Relaxed crystal structures

ZrNCl (P4/nmm), relaxed in r2SCAN+D4:
{"group": "P4/nmm", "origin": 2, "cell": {"a": 3.985, "c": 8.81}, "sites": [["Zr", "2c", 0.25, 0.25, 0.0918], ["N", "2a", 0.75, 0.25, 0], ["Cl", "2c", 0.25, 0.25, 0.3579]]}

HfNCl (R-3m), relaxed in r2SCAN+D4:
{"group": "R-3m", "cell": {"a": 3.569, "c": 28.006}, "sites": [["Hf", "6c", 0, 0, 0.1202], ["N", "6c", 0, 0, 0.1972], ["Cl", "6c", 0, 0, 0.3892]]}

HfNCl (P4/nmm), relaxed in r2SCAN+D4:
{"group": "P4/nmm", "origin": 2, "cell": {"a": 3.965, "c": 8.73}, "sites": [["Hf", "2c", 0.25, 0.25, 0.0894], ["N", "2a", 0.75, 0.25, 0], ["Cl", "2c", 0.25, 0.25, 0.355]]}
